Relaxed structures: I-42d MgGeAs2(110) on F-43m GaAs(110)

1 cell of MgGeAs2(110) on 2 of GaAs(110), with [1-1-1] along [1-1-2]; the film is strained by +2.1% and −5.0% in the plane and +0.6% along its normal. The learned potential PET-MAD placed the film on the substrate, for up to three pairs of terminations. DFT then relaxed up to 6 Å on each side of the interface, with the rest of the substrate held and the rest of the film rigid, and the same atoms of each slab alone.

The interface (46 As, 24 Ga, 11 Ge and 11 Mg atoms), relaxed in r2SCAN+rVV10:
92
Lattice="3.9949 5.6497 0 -3.9949 5.6497 0 0 0 60.48" pbc="T T F"
As -0.008 1.229 7.324
As -0.008 6.878 7.324
Ga -2.005 8.071 7.993
Ga 1.99 8.071 7.993
Ga -0.001 0.015 9.477
Ga -0.001 5.665 9.477
As -2 4.246 9.577
As 1.995 4.246 9.577
As -0.001 1.387 11.543
As -0.001 7.037 11.543
Ga -1.998 8.46 11.575
Ga 1.997 8.46 11.575
Ga 0 0 13.556
As -1.998 4.237 13.556
As 1.997 4.237 13.556
Ga 0 5.65 13.556
As 0 1.412 15.554
Ga -1.997 2.825 15.554
Ga 1.997 2.825 15.554
As 0 7.062 15.554
Ga 0 0 17.551
As -1.998 4.237 17.551
As 1.997 4.237 17.551
Ga 0 5.65 17.551
As 0 1.412 19.549
Ga -1.997 2.825 19.549
Ga 1.997 2.825 19.549
As 0 7.062 19.549
Ga 0 0 21.546
As -1.998 4.237 21.546
As 1.997 4.237 21.546
Ga 0 5.65 21.546
As 0 1.412 23.544
Ga -1.997 2.825 23.544
Ga 1.997 2.825 23.544
As 0 7.062 23.544
As 1.997 4.243 25.517
Ga 0.001 5.646 25.53
Ga 0 0.004 25.553
As -1.996 4.234 25.553
Ga 2 2.849 27.512
As -0.017 7.069 27.505
Ga 1.997 8.452 27.546
As 0.017 1.41 27.566
As 1.975 4.206 29.496
Ga 0.071 5.667 29.492
As -1.98 4.247 29.557
Ga 3.926 5.612 29.555
As 0.042 6.974 31.515
Ge 1.923 8.414 31.532
As -0.054 1.362 31.617
Mg -1.95 8.513 31.648
As -2.051 4.169 33.525
Ge -0.002 11.239 33.643
Mg -0.013 5.706 33.722
As 2.038 4.196 33.842
As 0.06 1.341 35.645
Mg -1.999 2.872 35.783
Ge -2.013 8.443 35.817
As -0.076 7.026 35.934
As 1.911 4.185 37.801
Mg -0.014 0.034 37.915
Ge -0.012 5.629 37.916
As -1.938 4.188 38.028
As 0.064 7.011 39.915
Mg 1.988 2.857 40.029
Ge 1.99 8.455 40.027
As -0.083 1.36 40.143
As -2.084 4.185 42.029
Mg -0.014 5.683 42.143
Ge -0.012 11.279 42.144
As 2.057 4.188 42.256
As 0.064 1.361 44.143
Mg -2.007 2.857 44.257
Ge -2.005 8.455 44.255
As -0.083 7.01 44.371
As 1.911 4.185 46.256
Mg -0.014 0.034 46.371
Ge -0.012 5.629 46.371
As -1.938 4.188 46.483
As 0.078 6.994 48.408
Mg 1.983 2.848 48.47
Ge 2.015 8.442 48.466
As -0.073 1.323 48.606
As -2.051 4.213 50.43
Ge -0.044 11.22 50.619
As 1.991 4.156 50.732
Mg -0.017 5.756 50.744
Ge -1.835 7.948 52.249
Mg 2.01 8.17 52.35
As 0.157 1.084 52.752
As -0.032 6.877 53.156

The strained slab of I-42d MgGeAs2(110) alone (22 As, 11 Ge and 11 Mg atoms), relaxed in r2SCAN+rVV10:
44
Lattice="3.9949 5.6497 0 -3.9949 5.6497 0 0 0 35.84" pbc="T T F"
As 0.026 6.865 6.893
As -0.183 1.081 7.318
Mg -2.029 8.17 7.7
Ge 1.809 7.966 7.802
As -2.006 4.169 9.316
Mg 0.026 5.772 9.325
Ge 0.019 11.233 9.448
As 2.04 4.201 9.631
As 0.058 1.323 11.458
Ge 1.967 2.788 11.602
Mg -1.997 2.853 11.586
As -0.094 6.993 11.659
As 1.911 4.185 13.578
Mg -0.014 0.034 13.693
Ge -0.012 5.629 13.693
As -1.938 4.188 13.805
As 0.064 7.011 15.692
Mg 1.988 2.857 15.806
Ge 1.99 8.455 15.804
As -0.083 1.36 15.92
As -2.084 4.185 17.806
Mg -0.014 5.683 17.92
Ge -0.012 11.279 17.921
As 2.057 4.188 18.033
As 0.064 1.361 19.92
Mg -2.007 2.857 20.034
Ge -2.005 8.455 20.032
As -0.083 7.01 20.148
As 1.911 4.185 22.034
Mg -0.014 0.034 22.148
Ge -0.012 5.629 22.148
As -1.938 4.188 22.261
Mg 1.983 2.848 24.247
As 0.078 6.994 24.185
Ge 2.015 8.442 24.243
As -0.073 1.323 24.383
As -2.051 4.213 26.207
Ge -0.044 11.22 26.396
As 1.991 4.156 26.509
Mg -0.017 5.756 26.521
Ge -1.835 7.948 28.026
Mg 2.01 8.17 28.127
As 0.157 1.084 28.529
As -0.032 6.877 28.933
